Relaxed structures from a DFT study of the reaction PH2* → PH* + H* (decomposition of an adsorbed fragment; the group's H moves to a surface C atom that is two bonds from its site) at two neighbouring top atoms (C-PH2 and bare C) on otherwise H-covered 4H-SiC(000-1)

They can include metastable forms and reference structures, such as a clean host or a free molecule. Learned potentials proposed many of the starting structures, and made any amorphous part.

A slab (C48H24PSi48, net moment 1 μB), relaxed in r2SCAN+rVV10 with the first 36 atoms held:
121
Lattice="10.6518 0 0 -5.3259 9.2247 0 0 0 25" pbc="T T F"
H 3.551 0 6
H 8.877 0 6
H 0.888 1.538 6
H 6.213 1.538 6
H -1.775 3.075 6
H 3.551 3.075 6
H 0.888 4.612 6
H 6.213 4.612 6
H -1.775 6.15 6
H 3.551 6.15 6
H -4.438 7.687 6
H 0.888 7.687 6
Si 3.551 0 7.49
Si 8.877 0 7.49
Si 0.888 1.538 7.49
Si 6.213 1.538 7.49
Si -1.775 3.075 7.49
Si 3.551 3.075 7.49
Si 0.888 4.612 7.49
Si 6.213 4.612 7.49
Si -1.775 6.15 7.49
Si 3.551 6.15 7.49
Si -4.438 7.687 7.49
Si 0.888 7.687 7.49
C 0 0 8.117
C 5.326 0 8.117
C 2.663 1.538 8.117
C 7.989 1.538 8.117
C 0 3.075 8.117
C 5.326 3.075 8.117
C -2.663 4.612 8.117
C 2.663 4.612 8.117
C 0 6.15 8.117
C 5.326 6.15 8.117
C -2.663 7.687 8.117
C 2.663 7.687 8.117
Si 0 0 10.007
Si 5.325 0 10.008
Si 2.664 1.537 10.008
Si 7.989 1.537 10.007
Si 0 3.076 10.007
Si 5.326 3.075 10.007
Si -2.664 4.612 10.007
Si 2.663 4.613 10.007
Si 0 6.149 10.007
Si 5.326 6.149 10.007
Si -2.663 7.688 10.008
Si 2.664 7.687 10.007
C 3.551 0 10.645
C 8.877 0 10.641
C 0.888 1.538 10.641
C 6.214 1.537 10.64
C -1.776 3.075 10.641
C 3.551 3.076 10.642
C 0.888 4.612 10.642
C 6.212 4.612 10.644
C -1.776 6.149 10.64
C 3.551 6.149 10.643
C -4.439 7.687 10.641
C 0.888 7.687 10.64
Si 3.551 0 12.533
Si 8.877 0 12.525
Si 0.885 1.539 12.524
Si 6.218 1.539 12.523
Si -1.776 3.076 12.524
Si 3.551 3.077 12.525
Si 0.887 4.614 12.526
Si 6.213 4.612 12.528
Si -1.776 6.147 12.523
Si 3.549 6.15 12.528
Si 0.891 7.686 12.522
Si 6.21 7.686 12.524
C 1.767 0 13.149
C 4.444 1.544 13.149
C -0.884 7.681 13.146
C 7.101 0 13.153
C 9.762 1.539 13.154
C 1.777 3.075 13.156
C 7.102 3.076 13.156
C -0.888 4.612 13.154
C 4.436 4.611 13.163
C 1.776 6.15 13.156
C -3.551 6.151 13.154
C 4.437 7.687 13.156
Si 7.1 0 15.043
Si 9.761 1.54 15.045
Si 1.77 3.08 15.044
Si 7.103 3.078 15.047
Si -0.888 4.613 15.045
Si -3.551 6.153 15.044
Si 1.774 6.151 15.048
Si 4.435 7.688 15.047
Si 1.76 0.002 15.054
Si 4.45 1.55 15.052
Si 4.436 4.618 15.055
Si -0.882 7.678 15.05
C 3.549 0.004 15.489
C 8.875 0.002 15.641
C 0.883 1.544 15.646
C 6.221 1.539 15.644
C -1.776 3.078 15.643
C 0.885 4.616 15.64
C 6.213 4.615 15.643
C -1.778 6.148 15.645
C 3.547 6.153 15.648
C 0.89 7.689 15.645
C 6.209 7.686 15.647
C 3.549 3.073 15.688
H 8.873 0.003 16.742
H 0.869 1.547 16.746
H 6.231 1.526 16.743
H -1.773 3.077 16.744
H 0.887 4.614 16.74
H 6.23 4.628 16.742
H -1.778 6.145 16.745
H 3.541 6.159 16.748
H 0.894 7.689 16.746
H 6.208 7.681 16.747
P 3.452 3.087 17.538
H 3.35 1.683 17.773
H 4.839 3.095 17.863
